Relaxed structures: KAlC2O6

In KAlC2O6, every Al atom was replaced by Sc, Ga or In. Each began in the structure of KAlC2O6, and the atoms and the lattice relaxed within its symmetry.

KAlC2O6 (R-3), relaxed in vdW-DF2 (VASP):
{"group": "R-3", "cell": {"a": 4.797, "c": 17.824}, "sites": [["Al", "3b", 0, 0, 0.5], ["C", "6c", 0, 0, 0.2275], ["K", "3a", 0, 0, 0], ["O", "18f", 0.0339, 0.4364, 0.8962]]}

KAlC2O6 (R-3), relaxed in LDA (CP2K):
{"group": "R-3", "cell": {"a": 4.665, "c": 17.325}, "sites": [["Al", "3b", 0, 0, 0.5], ["C", "6c", 0, 0, 0.227], ["K", "3a", 0, 0, 0], ["O", "18f", 0.0331, 0.6061, 0.8958]]}

KScC2O6 (R-3), relaxed in vdW-DF2 (VASP):
{"group": "R-3", "cell": {"a": 5.122, "c": 17.544}, "sites": [["C", "6c", 0, 0, 0.236], ["K", "3a", 0, 0, 0], ["O", "18f", 0.05, 0.5922, 0.9038], ["Sc", "3b", 0, 0, 0.5]]}

KScC2O6 (R-3), relaxed in LDA (CP2K):
{"group": "R-3", "cell": {"a": 4.992, "c": 16.723}, "sites": [["C", "6c", 0, 0, 0.2366], ["K", "3a", 0, 0, 0], ["O", "18f", 0.0476, 0.5931, 0.9045], ["Sc", "3b", 0, 0, 0.5]]}

KGaC2O6 (R-3), relaxed in vdW-DF2 (VASP):
{"group": "R-3", "cell": {"a": 4.869, "c": 18.303}, "sites": [["C", "6c", 0, 0, 0.2287], ["Ga", "3b", 0, 0, 0.5], ["K", "3a", 0, 0, 0], ["O", "18f", 0.0446, 0.4258, 0.8976]]}

KGaC2O6 (R-3), relaxed in LDA (CP2K):
{"group": "R-3", "cell": {"a": 4.715, "c": 17.777}, "sites": [["C", "6c", 0, 0, 0.2278], ["Ga", "3b", 0, 0, 0.5], ["K", "3a", 0, 0, 0], ["O", "18f", 0.0421, 0.6243, 0.8968]]}

KInC2O6 (R-3), relaxed in vdW-DF2 (VASP):
{"group": "R-3", "cell": {"a": 5.084, "c": 18.54}, "sites": [["C", "6c", 0, 0, 0.2336], ["In", "3b", 0, 0, 0.5], ["K", "3a", 0, 0, 0], ["O", "18f", 0.0319, 0.2713, 0.2352]]}

KInC2O6 (R-3), relaxed in LDA (CP2K):
{"group": "R-3", "cell": {"a": 4.92, "c": 18.057}, "sites": [["C", "6c", 0, 0, 0.2324], ["In", "3b", 0, 0, 0.5], ["K", "3a", 0, 0, 0], ["O", "18f", 0.0239, 0.2725, 0.2341]]}

KGaC2O6 (R-3), held on the lattice of KAlC2O6, relaxed in r2SCAN (our DFT code):
{"group": "R-3", "cell": {"a": 4.702, "c": 17.833}, "sites": [["C", "6c", 0, 0, 0.2282], ["Ga", "3b", 0, 0, 0.5], ["K", "3a", 0, 0, 0], ["O", "18f", 0.0407, 0.4205, 0.8971]]}

KGaC2O6 (R-3), held on the lattice of KAlC2O6, relaxed in PBEsol (our DFT code):
{"group": "R-3", "cell": {"a": 4.705, "c": 17.84}, "sites": [["C", "6c", 0, 0, 0.228], ["Ga", "3b", 0, 0, 0.5], ["K", "3a", 0, 0, 0], ["O", "18f", 0.0414, 0.4171, 0.897]]}

KGaC2O6 (R-3), held on the lattice of KAlC2O6, relaxed in vdW-DF2 (VASP):
{"group": "R-3", "cell": {"a": 4.797, "c": 17.824}, "sites": [["C", "6c", 0, 0, 0.2304], ["Ga", "3b", 0, 0, 0.5], ["K", "3a", 0, 0, 0], ["O", "18f", 0.0424, 0.4212, 0.8992]]}

KGaC2O6 (R-3), held on the lattice of KAlC2O6, relaxed in LDA (CP2K):
{"group": "R-3", "cell": {"a": 4.665, "c": 17.326}, "sites": [["C", "6c", 0, 0, 0.2293], ["Ga", "3b", 0, 0, 0.5], ["K", "3a", 0, 0, 0], ["O", "18f", 0.0404, 0.2926, 0.2316]]}
